Relaxed structures: I-4 Ni3P(110) on Cmcm ZrSi(111)

4 cells of Ni3P(110) on 4 of ZrSi(111), with [1-11] along [11-2]; the film is strained by +4.4% and −3.1% in the plane and −0.6% along its normal. The learned potential PET-MAD placed the film on the substrate, for up to three pairs of terminations. DFT then relaxed up to 6 Å on each side of the interface, with the rest of the substrate held and the rest of the film rigid, and the same atoms of each slab alone.

The interface (96 Ni, 32 P, 40 Si and 40 Zr atoms), relaxed in r2SCAN+rVV10:
208
Lattice="-3.9777 5.1428 0 -13.2876 -10.2856 0 0 0 38.4" pbc="T T F"
Si -13.148 -5.463 7.329
Si -7.838 -5.463 7.329
Si -6.505 -0.321 7.329
Si -1.194 -0.321 7.329
Zr -13.24 -8.13 7.7
Zr -11.907 -2.987 7.7
Zr -6.596 -2.987 7.7
Zr -5.263 2.156 7.7
Si -14.596 -3.662 8.094
Si -9.285 -3.662 8.094
Si -7.952 1.481 8.094
Si -2.642 1.481 8.094
Zr -15.895 -6.063 8.187
Zr -10.584 -6.063 8.187
Zr -9.251 -0.92 8.187
Zr -3.941 -0.92 8.187
Si -14.555 -7.843 9.993
Si -13.222 -2.7 9.993
Si -7.912 -2.7 9.993
Si -6.579 2.442 9.993
Zr -13.243 -5.425 10.145
Zr -7.932 -5.425 10.145
Zr -6.599 -0.282 10.145
Zr -1.289 -0.282 10.145
Zr -11.957 -8.513 10.674
Zr -10.623 -3.37 10.674
Zr -5.313 -3.37 10.674
Zr -3.98 1.773 10.674
Si -15.992 -6.097 10.868
Si -10.682 -6.097 10.868
Si -9.348 -0.954 10.868
Si -4.038 -0.954 10.868
Si -14.544 -5.138 12.538
Si -9.233 -5.138 12.538
Si -7.9 0.005 12.538
Si -2.589 0.005 12.538
Zr -14.582 -7.872 12.712
Zr -13.249 -2.729 12.712
Zr -7.938 -2.729 12.712
Zr -6.605 2.414 12.712
Zr -11.972 -5.804 13.249
Zr -10.639 -0.661 13.249
Zr -5.328 -0.661 13.249
Zr -3.995 4.482 13.249
Si -12.01 -8.538 13.422
Si -10.677 -3.396 13.422
Si -5.366 -3.396 13.422
Si -4.033 1.747 13.422
Si -10.576 -7.554 15.133
Si -9.249 -2.411 15.138
Si -3.933 -2.402 15.1
Si -2.598 2.73 15.113
Zr -14.597 -5.147 15.287
Zr -9.313 -5.123 15.277
Zr -7.938 -0.012 15.275
Zr -2.664 0.003 15.32
Zr -5.337 2.075 15.736
Zr -13.308 -8.214 15.849
Zr -11.992 -3.061 15.829
Zr -6.669 -3.056 15.779
Si -10.696 -0.648 15.925
Si -12.008 -5.792 15.991
Si -5.336 -0.65 16.018
Si -4.058 4.493 16
Si -9.284 0.341 17.603
Si -15.899 -4.806 17.689
Si -10.649 -4.786 17.766
Zr -3.964 -2.482 17.828
Zr -2.685 2.746 17.84
Zr -10.661 -7.545 17.91
Zr -9.351 -2.323 17.939
Si -3.895 0.225 17.988
Zr -8.062 -5.329 18.187
Zr -13.313 -5.469 18.346
Si -5.304 2.062 18.324
Zr -6.616 -0.318 18.429
Si -6.667 -2.963 18.456
Zr -1.378 -0.422 18.456
Si -13.404 -8.221 18.585
Si -11.992 -2.885 18.557
Ni -9.706 0.542 19.812
Ni -16.424 -5.042 19.922
Ni -10.679 -5.571 20.034
Ni -3.812 -1.012 20.126
Ni -14.725 -7.024 20.226
Ni -7.895 -2.639 20.286
Ni -6.194 2.118 20.279
Ni -12.186 -7.706 20.445
Ni -2.903 1.212 20.375
P -3.834 3.194 20.384
Ni -12.434 -3.669 20.546
Ni -11.468 -1.448 20.46
P -8.601 -4.649 20.625
P -4.332 -3.116 20.644
Ni -7.498 -0.09 20.831
P -12.955 -5.707 20.876
P -14.057 -8.976 21.066
P -10.053 -7.503 21.072
P -9.405 -1.229 21.125
P -5.291 0.223 21.113
Ni -1.496 -0.74 21.284
Ni -10.139 -3.32 21.405
Ni -14.64 -4.485 21.45
Ni -5.881 -1.897 21.486
Ni -4.654 2.059 22.176
Ni -16.096 -6.507 22.335
Ni -9.389 -5.754 22.273
Ni -9.176 0.824 22.313
Ni -13.665 -7.05 22.42
Ni -7.553 -3.949 22.464
Ni -7.136 2.516 22.517
Ni -11.734 -5.17 22.574
Ni -12.873 -9.464 22.823
Ni -3.913 -0.37 22.779
Ni -12.6 -2.922 22.87
Ni -8.181 -1.681 22.864
Ni -10.754 -1.258 22.924
Ni -2.114 1.311 22.869
Ni -11.166 -7.664 22.969
Ni -6.421 0.093 23.054
Ni -5.39 4.046 23.726
Ni -14.4 -4.965 23.816
Ni -10.053 -3.674 23.817
Ni -5.767 -2.363 23.853
P -3.603 2.651 24.03
P -8.307 -5.097 24.113
P -7.99 1.337 24.114
P -12.632 -6.352 24.172
Ni -14.651 -7.356 24.696
Ni -10.285 -6.042 24.681
P -13.836 -3.082 24.718
P -9.507 -1.795 24.707
P -5.131 -0.489 24.729
Ni -9.972 0.381 24.679
P -0.881 0.762 24.684
Ni -5.534 1.724 24.668
Ni -16.448 -5.721 25.014
Ni -12.116 -4.406 25.049
Ni -7.812 -3.143 25.039
Ni -3.447 -1.86 25.001
Ni -3.18 0.677 25.043
Ni -12.228 -8.37 25.085
Ni -11.846 -1.916 25.077
Ni -7.57 -0.652 25.097
Ni -12.82 -6.375 26.396
Ni -8.504 -5.089 26.396
Ni -14.474 -4.448 26.448
Ni -10.157 -3.163 26.448
Ni -5.841 -1.877 26.448
Ni -1.525 -0.591 26.448
Ni -8.165 1.339 26.396
Ni -3.849 2.625 26.396
Ni -14.218 -8.539 26.783
Ni -9.902 -7.254 26.783
P -15.1 -6.497 26.757
P -10.784 -5.211 26.757
P -6.467 -3.925 26.757
Ni -9.563 -0.825 26.783
Ni -5.247 0.461 26.783
P -6.128 2.503 26.757
P -12.003 -8.246 27.332
P -11.665 -1.818 27.332
P -7.348 -0.532 27.332
P -3.032 0.754 27.332
Ni -16.656 -5.257 27.628
Ni -12.339 -3.971 27.628
Ni -8.023 -2.685 27.628
Ni -3.707 -1.4 27.628
Ni -11.495 -6.338 28.522
Ni -7.178 -5.052 28.522
Ni -6.84 1.377 28.522
Ni -2.523 2.662 28.522
Ni -13.972 -5.909 28.645
Ni -9.656 -4.623 28.645
Ni -5.34 -3.338 28.645
Ni -5.001 3.091 28.645
Ni -14.682 -3.628 28.968
Ni -10.366 -2.342 28.968
Ni -6.049 -1.056 28.968
Ni -1.733 0.229 28.968
Ni -13.237 -8.325 29.075
Ni -12.898 -1.897 29.075
Ni -8.582 -0.611 29.075
Ni -4.265 0.675 29.075
Ni -16.572 -5.565 30.047
Ni -12.255 -4.279 30.047
Ni -7.939 -2.993 30.047
Ni -3.623 -1.708 30.047
P -14.861 -6.961 30.445
P -10.544 -5.675 30.445
P -6.228 -4.389 30.445
P -5.889 2.039 30.445
Ni -12.505 -6.732 30.805
Ni -8.188 -5.446 30.805
Ni -7.85 0.983 30.805
Ni -3.533 2.268 30.805
P -11.993 -8.817 30.954
Ni -14.299 -4.993 30.99
Ni -9.983 -3.707 30.99
P -11.655 -2.388 30.954
Ni -5.667 -2.421 30.99
P -7.338 -1.103 30.954
P -3.022 0.183 30.954
Ni -5.328 4.007 30.99
Ni -14.315 -8.923 31.125
Ni -9.998 -7.638 31.125
Ni -9.66 -1.209 31.125
Ni -5.343 0.077 31.125

The strained slab of I-4 Ni3P(110) alone (96 Ni and 32 P atoms), relaxed in r2SCAN+rVV10:
128
Lattice="-3.9777 5.1428 0 -13.2876 -10.2856 0 0 0 24" pbc="T T F"
Ni -14.915 -7.028 6.587
Ni -10.598 -5.742 6.587
Ni -6.282 -4.456 6.587
Ni -5.943 1.972 6.587
Ni -16.639 -5.118 6.727
Ni -12.322 -3.833 6.728
Ni -8.006 -2.547 6.727
Ni -3.69 -1.261 6.727
P -12.933 -5.853 6.751
P -8.616 -4.568 6.751
P -4.3 -3.282 6.751
P -3.961 3.147 6.751
Ni -12.146 -7.839 6.949
Ni -11.808 -1.411 6.949
Ni -7.491 -0.125 6.949
Ni -3.175 1.161 6.949
P -14.241 -8.954 7.281
P -9.924 -7.668 7.281
P -9.586 -1.24 7.281
P -5.27 0.046 7.281
Ni -14.531 -4.633 7.649
Ni -10.215 -3.347 7.649
Ni -5.898 -2.061 7.649
Ni -1.582 -0.775 7.649
Ni -13.698 -6.971 8.635
Ni -9.382 -5.685 8.635
Ni -9.043 0.744 8.635
Ni -4.727 2.029 8.635
Ni -16.144 -6.518 8.728
Ni -11.828 -5.232 8.728
Ni -7.511 -3.946 8.728
Ni -7.173 2.482 8.728
Ni -12.899 -9.385 9.077
Ni -12.56 -2.957 9.077
Ni -8.244 -1.671 9.077
Ni -3.928 -0.385 9.077
Ni -11.091 -7.665 9.205
Ni -10.753 -1.237 9.205
Ni -6.436 0.049 9.205
Ni -2.12 1.335 9.205
Ni -14.407 -4.94 10.066
Ni -10.091 -3.654 10.066
Ni -5.774 -2.368 10.066
Ni -1.458 -1.083 10.066
P -12.629 -6.349 10.385
P -8.313 -5.063 10.385
P -7.974 1.365 10.385
P -3.658 2.651 10.385
Ni -14.628 -7.313 10.954
Ni -10.312 -6.027 10.954
P -13.826 -3.064 10.958
P -9.509 -1.779 10.958
P -5.193 -0.493 10.958
Ni -9.973 0.401 10.954
P -0.877 0.793 10.958
Ni -5.657 1.687 10.954
Ni -12.213 -8.344 11.329
Ni -16.451 -5.696 11.299
Ni -12.135 -4.41 11.299
Ni -7.818 -3.124 11.299
Ni -11.874 -1.915 11.329
Ni -3.502 -1.839 11.299
Ni -7.558 -0.63 11.329
Ni -3.241 0.656 11.329
Ni -12.838 -6.373 12.656
Ni -8.521 -5.087 12.656
Ni -14.491 -4.446 12.708
Ni -10.174 -3.16 12.708
Ni -5.858 -1.875 12.708
Ni -1.542 -0.589 12.708
Ni -8.183 1.341 12.656
Ni -3.866 2.627 12.656
Ni -14.235 -8.537 13.044
Ni -9.919 -7.252 13.044
P -15.117 -6.495 13.018
P -10.801 -5.209 13.018
P -6.484 -3.923 13.018
Ni -9.58 -0.823 13.044
Ni -5.264 0.463 13.044
P -6.146 2.506 13.018
P -12.02 -8.244 13.592
P -11.682 -1.815 13.592
P -7.365 -0.53 13.592
P -3.049 0.756 13.592
Ni -16.673 -5.255 13.888
Ni -12.357 -3.969 13.888
Ni -8.04 -2.683 13.888
Ni -3.724 -1.397 13.888
Ni -11.512 -6.335 14.782
Ni -7.196 -5.05 14.782
Ni -6.857 1.379 14.782
Ni -2.541 2.664 14.782
Ni -13.989 -5.907 14.905
Ni -9.673 -4.621 14.905
Ni -5.357 -3.335 14.905
Ni -5.018 3.093 14.905
Ni -14.699 -3.626 15.228
Ni -10.383 -2.34 15.228
Ni -6.066 -1.054 15.228
Ni -1.75 0.232 15.228
Ni -13.254 -8.323 15.335
Ni -12.915 -1.894 15.335
Ni -8.599 -0.609 15.335
Ni -4.282 0.677 15.335
Ni -16.589 -5.563 16.307
Ni -12.272 -4.277 16.307
Ni -7.956 -2.991 16.307
Ni -3.64 -1.706 16.307
P -14.878 -6.959 16.706
P -10.561 -5.673 16.706
P -6.245 -4.387 16.706
P -5.906 2.041 16.706
Ni -12.522 -6.729 17.065
Ni -8.205 -5.444 17.065
Ni -7.867 0.985 17.065
Ni -3.55 2.271 17.065
P -12.011 -8.815 17.214
P -11.672 -2.386 17.214
P -7.356 -1.1 17.214
P -3.039 0.185 17.214
Ni -14.316 -4.99 17.25
Ni -10 -3.705 17.25
Ni -5.684 -2.419 17.25
Ni -5.345 4.01 17.25
Ni -14.332 -8.921 17.386
Ni -10.015 -7.635 17.386
Ni -9.677 -1.207 17.386
Ni -5.361 0.079 17.386
